Relaxed structures from a DFT study of these cases:
- Mg on Ga's site with added H near the interface of amorphous Al2O3 on amorphous InGaZnO4
- Mg on Ga's site near the interface of amorphous Al2O3 on amorphous InGaZnO4

They can include metastable forms and reference structures, such as a clean host or a free molecule. Learned potentials proposed many of the starting structures, and made any amorphous part.

A periodic cell (Al52Ga19In20MgO158Zn20, charge +1), relaxed in r2SCAN:
270
Lattice="11 0 0 0 11 0 0 0 25.6374" pbc="T T T"
O 7.584 9.473 0.231
Ga 8.303 3.741 0.314
O 0.292 9.91 0.254
In 2.58 3.937 0.498
Zn 6.949 0.245 0.681
Zn 3.563 0.523 0.681
O 5.718 7.177 0.684
Ga 5.699 5.287 1.092
O 8.97 5.318 1.101
In 3.58 7.494 1.094
O 1.393 7.707 1.144
In 9.419 9.079 1.067
O 5.863 3.216 1.188
In 10.951 6.134 1.171
O 3.845 5.368 1.331
O 3.094 2.189 1.64
O 9.085 2.659 1.62
Zn 10.991 2.884 1.647
O 3.36 9.789 1.593
O 0.417 0.963 1.754
Zn 1.481 9.626 1.857
O 0.928 4.465 2.193
O 5.843 0.28 2.358
O 8.81 10.588 2.481
Ga 5.812 2.108 2.591
O 9.644 7.527 2.553
O 6.388 5.529 2.896
Zn 8.443 5.799 2.958
Ga 10.385 0.286 3.104
O 4.28 7.67 3.117
Ga 2.839 2 3.432
Zn 8.85 2.854 3.519
O 0.414 9.711 3.516
In 4.286 9.852 3.491
O 1.056 6.71 3.744
O 7.155 2.083 3.869
O 4.59 2.666 3.902
Zn 4.969 4.671 3.984
Ga 1.34 4.862 3.981
Ga 10.732 7.971 3.992
O 2.91 0.329 4.131
In 7.379 10.896 4.14
O 9.334 4.537 4.261
Zn 2.869 7.117 4.331
In 6.015 7.293 4.325
O 1.642 2.988 4.372
O 6.042 9.352 4.444
O 10.105 1.451 4.502
O 3.199 5.175 4.595
O 7.905 6.873 5.05
Zn 1.629 10.176 5.05
O 2.989 8.828 5.188
Ga 5.675 2.374 5.522
O 8.763 10.041 5.495
O 6.127 4.199 5.587
Zn 0.107 2.92 5.654
O 10.638 8.101 5.798
O 6.5 0.815 5.937
O 0.827 4.868 5.902
In 8.284 4.967 5.976
O 5.036 6.809 6.174
In 2.766 3.993 6.38
In 9.756 0.523 6.506
O 4.096 2.267 6.61
In 8.645 8.227 6.627
Zn 0.272 6.497 6.729
O 0.816 10.722 6.734
O 9.682 2.617 7.025
In 3.864 8.262 7.026
Zn 2.688 0.863 7.189
O 1.46 2.48 7.181
Zn 5.64 5.34 7.357
O 9.399 6.262 7.401
O 4.081 10.328 7.461
O 1.731 7.643 7.61
In 6.273 10.789 7.698
O 7.412 4.424 7.812
O 6.986 8.781 7.819
Ga 0.769 9.249 7.875
O 3.975 4.473 8.034
O 8.378 0.392 8.136
In 8.051 2.525 8.516
O 6.041 1.857 8.633
Ga 4.364 2.662 8.554
O 10.053 9.004 8.57
In 0.207 3 8.789
Zn 8.554 5.48 9.036
O 3.271 1.141 9.181
O 5.861 6.096 9.22
O 4.136 8.253 9.211
O 1.857 9.701 9.365
Ga 3.803 10.156 9.421
O 10.887 1.067 9.511
Zn 2.179 7.527 9.57
O 9.413 3.774 9.652
In 6.324 8.13 9.703
O 5.674 10.377 9.838
O 1.647 3.814 10.02
In 9.283 10.903 9.981
Zn 1.561 0.456 10.142
Ga 9.94 7.886 10.101
O 8.283 7.029 10.211
Ga 4.599 5.246 10.252
O 0.418 6.874 10.32
O 4.519 3.373 10.362
Zn 6.067 1.275 10.546
O 8.024 1.502 10.587
O 3.06 6.254 10.709
Ga 2.877 2.935 11.161
O 9.712 9.347 11.267
In 1.203 5.304 11.55
O 2.122 1.374 11.695
In 9.169 2.82 11.731
O 3.394 9.545 11.706
Mg 4.189 7.574 11.788
O 5.436 5.867 11.902
O 5.986 8.477 11.919
Zn 7.481 6.277 11.957
O 5.207 1.229 12.232
O 10.903 3.731 12.271
O 8.14 4.551 12.381
Zn 5.081 10.305 12.36
O 2.887 4.196 12.509
O 10.113 1.081 12.76
Ga 0.931 1.252 13.063
Ga 9.805 8.911 13.071
O 8.331 7.707 13.22
Ga 2.35 9.181 13.236
Zn 4.404 4.964 13.334
O 0.58 8.309 13.326
O 3.275 7.475 13.457
O 0.7 5.62 13.605
Ga 5.933 2.052 13.658
Ga 6.708 8.433 13.718
O 7.792 2.21 13.753
O 5.886 3.872 13.949
O 1.534 10.748 13.915
Al 7.773 4.081 14.048
O 6.287 10.197 14.04
Al 0.091 4.043 14.077
O 1.05 2.563 14.293
Al 0.728 7.031 14.565
O 9.499 9.931 14.555
In 9.299 1.054 14.773
O 9.453 3.865 14.822
O 7.472 5.592 15.022
O 3.185 9.293 15.085
O 5.774 7.629 15.207
O 4.143 5.726 15.254
Al 3.669 7.549 15.263
O 5.337 1.476 15.351
O 10.258 7.246 15.511
Al 1.976 10.446 15.65
Al 6.194 10.941 15.642
O 2.006 6.821 15.722
O 3.089 3.431 15.824
Al 5.832 5.738 15.809
O 0.682 4.294 16.043
Al 2.47 5.087 16.047
Al 8.709 6.489 15.972
Al 9.868 8.968 16.005
Al 1.429 2.547 16.061
O 7.835 0.327 16.206
O 2.258 1.019 16.296
O 10.543 1.901 16.402
Al 4.609 2.78 16.398
O 8.246 8.224 16.357
O 0.486 9.671 16.363
Al 9.825 3.593 16.645
O 5.757 4.127 16.727
O 5.566 9.764 16.783
Al 6.562 8.233 16.918
O 8.084 2.839 17.213
O 8.953 5.18 17.17
O 3.982 7.677 17.266
O 6.641 6.4 17.37
Al 7.291 4.368 17.59
O 2.747 10.173 17.675
Al 7.913 1.179 17.759
O 2.528 5.236 17.827
Al 4.215 9.321 17.826
O 4.312 1.954 17.915
O 1.546 2.599 18.046
Al 2.649 1.071 18.133
Al 0.995 9.596 18.08
Al 2.758 6.897 18.311
O 10.33 3.529 18.477
O 6.505 0.558 18.637
Al 1.18 4.322 18.63
O 1.389 7.958 18.556
O 10.213 9.113 18.584
O 9.344 0.835 18.739
Al 10.907 1.812 18.661
O 6.781 8.522 18.702
O 0.894 0.226 18.827
O 0.133 5.757 18.911
Al 7.219 6.803 19.138
Al 9.462 5.052 19.216
O 7.488 4.753 19.313
O 8.961 6.844 19.347
Al 10.709 7.457 19.27
Al 5.137 1.536 19.459
O 4.57 9.359 19.619
Al 9.49 10.326 19.656
Al 6.4 9.986 19.78
O 3.35 0.911 19.875
O 3.478 6.752 19.929
O 1.898 4.251 20.334
O 5.968 6.403 20.345
O 0.461 1.932 20.452
O 6.004 2.818 20.452
O 8.005 10.204 20.515
Al 0.994 0.211 20.721
Al 4.859 7.778 20.735
Al 6.171 4.637 20.782
O 5.577 0.368 20.868
O 9.781 4.704 20.946
O 2.094 9.772 20.852
Al 3.783 10.503 20.935
Al 2.973 5.486 21.04
O 0.132 7.481 21.005
O 10.462 10.38 21.085
Al 1.323 3.011 21.479
O 6.212 8.794 21.452
O 4.392 4.587 21.634
Al 6.604 1.667 21.819
Al 0.065 5.772 21.824
Al 1.696 8.195 21.784
O 3.629 8.226 22.016
O 1.834 6.29 22.135
Al 7.602 9.624 22.136
O 8.276 2.34 22.252
O 7.199 4.861 22.302
Al 8.874 4.186 22.393
O 1.017 0.481 22.535
O 2.713 2.463 22.5
O 0.464 3.991 22.642
O 3.886 10.935 22.757
Al 4.16 3.384 22.921
Al 10.622 10.25 22.876
O 6.993 0.105 23.011
O 9.072 9.078 22.988
O 5.626 2.411 23.131
O 9.794 5.949 23.089
Al 2.489 0.86 23.311
O 0.783 8.865 23.28
O 5.034 6.424 23.633
Al 4.156 7.896 23.648
Al 6.592 5.752 23.721
Al 5.36 10.819 23.75
Al 9.283 7.467 23.771
Al 8.713 1.716 23.873
O 10.012 0.529 24.192
O 9.326 3.54 24.204
O 7.588 7.16 24.208
Al 0.112 3.931 24.337
O 5.369 9.113 24.262
O 4.07 3.476 24.691
O 2.835 8.031 24.776
O 2.161 0.531 24.971
Al 5.723 2.644 25.026
Al 1.055 8.392 25.023
O 6.702 4.596 25.105
O 5.209 0.807 25.234
O 7.516 1.95 25.186
O 1.002 5.147 25.223
O 10.275 7.664 25.236
Al 6.565 8.212 25.22
O 0.594 2.573 25.354
Al 0.457 0.739 25.514

A periodic cell (Al52Ga19In20MgO158Zn20, net moment 1 μB), relaxed in r2SCAN:
270
Lattice="11 0 0 0 11 0 0 0 25.6374" pbc="T T T"
O 7.573 9.47 0.222
O 0.282 9.908 0.24
Ga 8.299 3.74 0.305
In 2.573 3.936 0.486
Zn 6.935 0.24 0.663
Zn 3.551 0.527 0.669
O 5.718 7.177 0.672
In 9.413 9.078 1.045
Ga 5.694 5.289 1.078
O 8.974 5.312 1.097
In 3.584 7.5 1.07
O 1.393 7.707 1.129
O 5.845 3.213 1.178
In 10.951 6.132 1.16
O 3.839 5.374 1.31
O 3.09 2.19 1.636
O 9.077 2.645 1.602
Zn 10.979 2.88 1.626
O 3.357 9.796 1.585
O 0.414 0.962 1.736
Zn 1.479 9.631 1.829
O 0.931 4.45 2.177
O 5.837 0.273 2.348
O 9.647 7.528 2.531
O 8.81 10.58 2.468
Ga 5.811 2.103 2.577
O 6.401 5.529 2.872
Zn 8.455 5.796 2.955
Ga 10.383 0.287 3.085
O 4.309 7.676 3.084
Ga 2.85 2.001 3.427
Zn 8.861 2.853 3.502
O 0.415 9.714 3.485
In 4.29 9.856 3.478
O 1.063 6.701 3.697
O 7.168 2.075 3.836
O 4.602 2.661 3.901
Zn 5.005 4.669 3.982
Ga 1.338 4.857 3.958
Ga 10.747 7.969 3.957
O 2.92 0.336 4.143
In 7.39 10.896 4.123
O 9.377 4.527 4.245
Zn 2.884 7.101 4.261
In 6.046 7.298 4.294
O 1.659 2.988 4.379
O 6.047 9.358 4.44
O 10.119 1.453 4.483
O 3.217 5.17 4.557
O 7.942 6.862 5.007
Zn 1.616 10.166 5.022
O 2.97 8.812 5.12
Ga 5.722 2.391 5.508
O 8.774 10.05 5.486
O 6.181 4.2 5.556
Zn 0.107 2.945 5.657
O 10.676 8.12 5.758
O 6.559 0.842 5.926
O 0.85 4.89 5.876
In 8.332 4.959 5.967
O 5.065 6.806 6.13
In 2.777 3.988 6.324
In 9.769 0.538 6.492
O 4.136 2.316 6.607
In 8.693 8.219 6.593
Zn 0.322 6.527 6.715
O 0.838 10.741 6.71
In 3.871 8.273 6.94
O 9.698 2.624 7.007
Zn 2.698 0.878 7.11
O 1.485 2.508 7.177
Zn 5.726 5.377 7.325
O 4.123 10.365 7.307
O 9.454 6.276 7.364
O 1.747 7.665 7.597
In 6.356 10.787 7.665
O 7.467 4.457 7.81
O 7.03 8.762 7.763
Ga 0.804 9.279 7.868
O 3.979 4.514 7.995
O 8.435 0.402 8.149
In 8.092 2.555 8.519
O 6.089 1.875 8.622
Ga 4.394 2.607 8.551
O 10.104 9.023 8.575
In 0.297 3.011 8.84
Zn 8.655 5.487 9.02
O 3.293 1.113 9.105
O 4.173 8.294 9.063
Ga 3.87 10.189 9.233
O 5.828 6.042 9.311
O 1.924 9.725 9.336
O 10.983 1.071 9.53
O 9.489 3.782 9.639
Zn 2.194 7.624 9.597
In 6.318 8.063 9.603
O 5.697 10.41 9.742
Ga 4.26 5.216 9.768
O 1.747 3.906 10.012
In 9.351 10.946 10.008
Ga 9.998 7.925 10.119
Zn 1.661 0.446 10.191
O 8.355 7.04 10.173
O 4.483 3.42 10.306
O 0.471 6.912 10.373
Zn 6.129 1.216 10.544
O 8.067 1.535 10.573
O 3.151 6.329 10.702
Ga 2.914 3.01 11.255
O 9.773 9.383 11.284
In 1.234 5.334 11.616
O 2.16 1.425 11.719
In 9.213 2.853 11.734
O 5.96 8.564 11.667
Mg 4.17 7.633 11.813
O 3.344 9.522 11.792
Zn 7.791 6.338 11.986
O 5.2 1.263 12.2
O 10.996 3.674 12.254
O 8.178 4.553 12.373
Zn 4.931 10.372 12.471
O 2.918 4.286 12.55
O 5.857 6.602 12.658
O 10.091 1.076 12.75
Ga 0.917 1.262 13.055
Ga 9.794 8.998 13.114
O 8.337 7.816 13.221
Ga 2.309 9.116 13.305
Zn 4.342 5.166 13.411
O 0.538 8.3 13.392
O 3.26 7.391 13.487
Ga 5.87 2.153 13.627
O 0.597 5.622 13.637
O 7.731 2.234 13.74
Ga 6.56 8.198 13.668
O 5.848 3.972 13.867
O 1.509 10.747 13.903
Al 7.747 4.108 14.027
O 6.149 10.022 14.004
Al 0.071 4.004 14.059
O 0.996 2.52 14.338
Al 0.658 7.011 14.626
O 9.509 9.988 14.617
In 9.264 1.111 14.778
O 9.435 3.796 14.82
O 7.48 5.597 15.048
O 3.122 9.266 15.112
O 5.283 1.46 15.285
Al 3.625 7.531 15.312
O 5.728 7.596 15.315
O 4.108 5.717 15.36
O 10.21 7.253 15.588
Al 1.929 10.448 15.636
Al 6.13 10.894 15.562
O 3.062 3.413 15.842
Al 5.821 5.724 15.833
O 1.959 6.794 15.754
Al 1.408 2.528 16.085
O 0.657 4.274 16.079
Al 2.444 5.066 16.087
Al 8.659 6.508 16.057
Al 9.835 8.987 16.059
O 7.751 0.339 16.156
O 2.244 1.001 16.309
Al 4.586 2.752 16.389
O 8.206 8.252 16.398
O 0.476 9.662 16.383
O 10.526 1.879 16.465
Al 9.819 3.583 16.657
O 5.755 4.09 16.716
O 5.529 9.779 16.789
Al 6.516 8.235 16.928
O 8.07 2.813 17.223
O 8.94 5.151 17.192
O 3.943 7.679 17.305
O 6.657 6.371 17.39
Al 7.276 4.337 17.602
Al 7.867 1.147 17.733
O 2.728 10.178 17.729
Al 4.191 9.324 17.841
O 4.304 1.928 17.911
O 2.511 5.219 17.861
Al 2.632 1.057 18.143
O 1.534 2.583 18.061
Al 0.987 9.586 18.093
Al 2.727 6.885 18.338
O 10.312 3.515 18.496
Al 10.868 1.789 18.625
Al 1.148 4.308 18.642
O 1.368 7.952 18.586
O 10.184 9.095 18.57
O 6.483 0.537 18.653
O 9.3 0.803 18.718
O 6.729 8.504 18.715
O 0.852 0.211 18.836
O 0.112 5.75 18.908
Al 7.199 6.791 19.145
Al 9.449 5.044 19.213
O 7.465 4.727 19.327
O 8.934 6.833 19.343
Al 10.686 7.443 19.285
Al 5.117 1.519 19.464
O 4.548 9.355 19.638
Al 9.467 10.309 19.648
Al 6.375 9.978 19.786
O 3.336 0.909 19.889
O 3.46 6.74 19.949
O 1.878 4.241 20.346
O 0.429 1.923 20.446
O 5.952 6.39 20.355
O 5.981 2.805 20.456
O 7.984 10.175 20.512
Al 0.957 0.209 20.717
Al 4.841 7.769 20.736
Al 6.158 4.625 20.779
O 5.563 0.357 20.884
O 9.766 4.705 20.945
O 2.06 9.771 20.856
Al 3.751 10.486 20.939
O 0.095 7.483 21.017
Al 2.949 5.475 21.058
O 10.427 10.382 21.087
Al 1.295 2.997 21.473
O 6.193 8.777 21.473
O 4.378 4.577 21.641
Al 6.593 1.659 21.812
Al 0.053 5.781 21.809
Al 1.661 8.174 21.77
O 3.608 8.236 22.009
Al 7.588 9.611 22.136
O 8.261 2.335 22.248
O 1.822 6.279 22.155
O 7.187 4.849 22.303
Al 8.869 4.184 22.388
O 0.989 0.477 22.538
O 2.691 2.453 22.499
O 0.437 3.973 22.638
O 3.864 10.928 22.76
Al 4.143 3.366 22.912
Al 10.602 10.239 22.87
O 6.991 0.099 23.014
O 9.057 9.072 22.995
O 5.61 2.394 23.128
O 9.789 5.929 23.099
Al 2.466 0.852 23.304
O 0.767 8.861 23.277
O 5.027 6.434 23.631
Al 4.146 7.904 23.632
Al 6.58 5.75 23.711
Al 5.348 10.821 23.737
Al 9.28 7.455 23.761
Al 8.694 1.707 23.866
O 9.992 0.523 24.195
O 9.31 3.53 24.206
O 7.583 7.154 24.198
Al 0.096 3.934 24.328
O 5.358 9.118 24.258
O 4.059 3.47 24.683
O 2.83 8.042 24.767
O 2.147 0.529 24.966
Al 5.711 2.639 25.019
Al 1.047 8.389 25.009
O 6.695 4.596 25.1
O 5.196 0.803 25.228
O 7.498 1.945 25.18
O 0.995 5.144 25.215
O 10.269 7.657 25.229
Al 6.558 8.21 25.201
O 0.586 2.573 25.341
Al 0.441 0.739 25.498

A periodic cell (Al52Ga19In20MgO158Zn20, charge -1), relaxed in r2SCAN:
270
Lattice="11 0 0 0 11 0 0 0 25.6374" pbc="T T T"
O 7.586 9.467 0.23
O 0.289 9.905 0.243
Ga 8.3 3.73 0.309
In 2.577 3.935 0.49
Zn 6.917 0.23 0.657
Zn 3.559 0.525 0.676
O 5.731 7.172 0.668
Ga 5.703 5.285 1.083
O 8.984 5.304 1.084
In 3.598 7.503 1.072
O 1.403 7.703 1.118
In 9.424 9.077 1.066
O 5.858 3.208 1.181
In 10.961 6.128 1.154
O 3.847 5.376 1.301
O 3.093 2.19 1.632
O 9.075 2.639 1.609
Zn 10.979 2.872 1.634
O 3.373 9.784 1.578
O 0.41 0.955 1.744
Zn 1.496 9.625 1.83
O 0.939 4.443 2.166
O 5.83 0.272 2.328
O 9.672 7.509 2.528
O 8.841 10.548 2.522
Ga 5.841 2.092 2.583
O 6.421 5.526 2.87
Zn 8.47 5.776 2.95
Ga 10.414 0.277 3.124
O 4.348 7.674 3.08
Ga 2.878 2.002 3.429
Zn 8.891 2.825 3.525
O 0.445 9.697 3.486
In 4.324 9.856 3.471
O 1.108 6.693 3.671
O 7.194 2.046 3.84
O 4.631 2.656 3.899
Ga 1.358 4.849 3.949
Zn 5.04 4.667 4.003
Ga 10.78 7.943 3.953
O 2.938 0.328 4.122
O 9.386 4.519 4.234
In 7.452 10.896 4.192
Zn 2.926 7.093 4.268
In 6.087 7.306 4.305
O 1.666 2.98 4.36
O 6.09 9.367 4.423
O 10.127 1.432 4.521
O 3.24 5.159 4.546
O 7.973 6.871 5.031
Zn 1.648 10.151 5.023
O 3.012 8.808 5.11
Ga 5.737 2.389 5.53
O 6.216 4.191 5.558
O 8.797 10.075 5.606
Zn 0.121 2.911 5.654
O 10.712 8.1 5.743
O 0.862 4.885 5.856
O 6.587 0.85 5.959
In 8.362 4.959 5.971
O 5.077 6.799 6.116
In 2.785 4.01 6.328
O 4.13 2.336 6.583
In 9.812 0.519 6.66
Zn 0.365 6.522 6.729
In 8.75 8.215 6.667
O 0.877 10.727 6.71
In 3.913 8.285 6.948
O 9.703 2.63 7.02
Zn 2.714 0.878 7.092
O 1.493 2.522 7.169
O 4.126 10.381 7.286
Zn 5.756 5.415 7.35
O 9.501 6.236 7.356
O 1.811 7.639 7.593
In 6.427 10.802 7.708
O 7.481 4.485 7.817
O 7.035 8.754 7.791
Ga 0.84 9.239 7.845
O 3.996 4.535 7.997
O 8.476 0.411 8.321
Ga 4.391 2.638 8.527
In 8.103 2.581 8.534
O 10.14 8.893 8.465
O 6.094 1.941 8.573
In 0.326 3.042 8.844
Zn 8.662 5.518 9.022
O 3.288 1.151 9.075
O 4.2 8.323 9.063
Ga 3.878 10.213 9.213
O 5.846 6.085 9.325
O 1.932 9.737 9.311
O 10.987 1.067 9.437
O 9.525 3.821 9.636
Zn 2.238 7.668 9.644
In 6.337 8.133 9.677
O 5.675 10.514 9.703
Ga 4.294 5.239 9.783
O 1.769 3.931 10.025
Zn 1.666 0.47 10.133
Ga 10.005 7.935 10.081
O 8.366 7.037 10.189
O 4.506 3.428 10.303
In 9.38 0.17 10.356
O 0.5 6.948 10.395
Zn 6.059 1.326 10.516
O 7.981 1.713 10.615
O 3.186 6.341 10.724
Ga 2.938 3.023 11.261
O 9.75 9.368 11.262
In 1.294 5.372 11.643
O 2.161 1.434 11.675
In 9.213 2.994 11.717
O 6.01 8.726 11.675
O 3.343 9.512 11.747
Mg 4.265 7.614 11.868
Zn 7.622 6.329 11.971
O 5.187 1.266 12.202
O 0.025 3.692 12.271
Zn 5.031 10.343 12.339
O 8.139 4.584 12.42
O 10.085 1.032 12.476
O 2.95 4.267 12.581
O 5.76 6.49 12.726
Ga 0.886 1.246 12.966
Ga 9.754 8.915 13.081
O 8.301 7.763 13.237
Ga 2.313 9.126 13.254
Zn 4.471 5.115 13.351
O 0.516 8.295 13.374
O 3.197 7.427 13.48
Ga 6.484 8.169 13.573
Ga 5.909 2.063 13.651
O 7.786 2.187 13.735
O 0.634 5.612 13.656
O 1.47 10.743 13.851
O 5.871 3.855 13.964
O 6.146 10.006 14.024
Al 0.07 4.006 14.083
Al 7.722 4.085 14.06
O 0.846 2.416 14.337
O 9.511 9.999 14.548
Al 0.678 7.024 14.613
In 9.276 1.095 14.765
O 9.42 3.807 14.827
O 7.455 5.563 15.091
O 3.082 9.27 15.125
O 5.299 1.424 15.32
O 4.079 5.701 15.332
Al 3.606 7.529 15.289
O 5.699 7.588 15.32
O 10.201 7.258 15.548
Al 1.873 10.444 15.581
Al 6.138 10.856 15.57
O 3.036 3.373 15.81
Al 5.783 5.731 15.826
O 1.946 6.791 15.777
O 0.652 4.246 16.03
Al 8.656 6.504 16.031
Al 9.806 8.99 15.995
Al 1.381 2.502 16.07
Al 2.45 5.048 16.051
O 7.769 0.315 16.165
O 2.2 0.97 16.303
Al 4.58 2.745 16.371
O 8.201 8.246 16.392
O 0.43 9.675 16.375
O 10.488 1.868 16.485
Al 9.787 3.579 16.658
O 5.707 4.104 16.751
O 5.522 9.769 16.81
Al 6.502 8.222 16.916
O 8.043 2.833 17.212
O 8.945 5.167 17.198
O 3.93 7.669 17.305
O 6.644 6.365 17.402
Al 7.252 4.371 17.588
Al 7.859 1.159 17.723
O 2.494 5.196 17.837
Al 4.167 9.314 17.831
O 2.709 10.175 17.768
O 4.278 1.921 17.899
O 1.516 2.572 18.049
Al 2.616 1.044 18.133
Al 0.964 9.585 18.085
Al 2.702 6.87 18.308
O 10.305 3.517 18.489
O 6.474 0.549 18.648
Al 10.852 1.787 18.62
Al 1.145 4.297 18.643
O 1.349 7.945 18.568
O 10.182 9.099 18.608
O 9.278 0.821 18.735
O 6.732 8.504 18.712
O 0.824 0.209 18.839
O 0.115 5.744 18.93
Al 7.196 6.796 19.144
Al 9.441 5.045 19.209
O 7.462 4.726 19.326
Al 10.679 7.445 19.29
O 8.931 6.831 19.356
Al 5.102 1.524 19.451
O 4.544 9.353 19.634
Al 9.46 10.322 19.655
Al 6.368 9.981 19.767
O 3.318 0.916 19.892
O 3.444 6.735 19.928
O 1.887 4.227 20.34
O 0.423 1.926 20.447
O 5.944 6.39 20.351
O 5.97 2.806 20.451
O 7.971 10.178 20.51
Al 0.95 0.209 20.716
Al 4.831 7.768 20.719
Al 6.158 4.626 20.77
O 5.551 0.359 20.875
O 9.76 4.698 20.945
O 2.053 9.769 20.86
Al 3.744 10.489 20.928
Al 2.947 5.473 21.045
O 0.09 7.486 21.023
O 10.413 10.399 21.1
Al 1.299 2.991 21.472
O 6.183 8.771 21.475
O 4.375 4.58 21.639
Al 6.585 1.656 21.803
Al 0.047 5.778 21.802
Al 1.659 8.17 21.768
O 3.602 8.218 22.005
O 1.816 6.269 22.146
Al 7.581 9.605 22.129
O 8.256 2.329 22.244
O 7.185 4.847 22.299
Al 8.865 4.177 22.384
O 0.991 0.479 22.54
O 2.694 2.451 22.503
O 0.438 3.966 22.635
O 3.86 10.919 22.756
Al 4.144 3.37 22.911
Al 10.6 10.241 22.874
O 6.985 0.096 23.006
O 9.051 9.069 22.993
O 5.61 2.396 23.124
O 9.791 5.928 23.098
Al 2.468 0.848 23.306
O 0.766 8.861 23.279
O 5.029 6.427 23.636
Al 4.152 7.899 23.626
Al 6.583 5.746 23.711
Al 5.346 10.815 23.729
Al 9.284 7.455 23.761
Al 8.692 1.702 23.862
O 9.991 0.518 24.197
O 9.31 3.523 24.2
O 7.588 7.149 24.197
Al 0.096 3.926 24.325
O 5.367 9.113 24.257
O 4.063 3.47 24.683
O 2.838 8.044 24.761
O 2.151 0.529 24.97
Al 5.714 2.638 25.018
Al 1.053 8.389 25.008
O 6.698 4.589 25.097
O 5.193 0.801 25.215
O 7.499 1.937 25.177
O 1 5.137 25.206
O 10.271 7.66 25.23
Al 6.569 8.209 25.202
O 0.58 2.567 25.343
Al 0.444 0.735 25.507
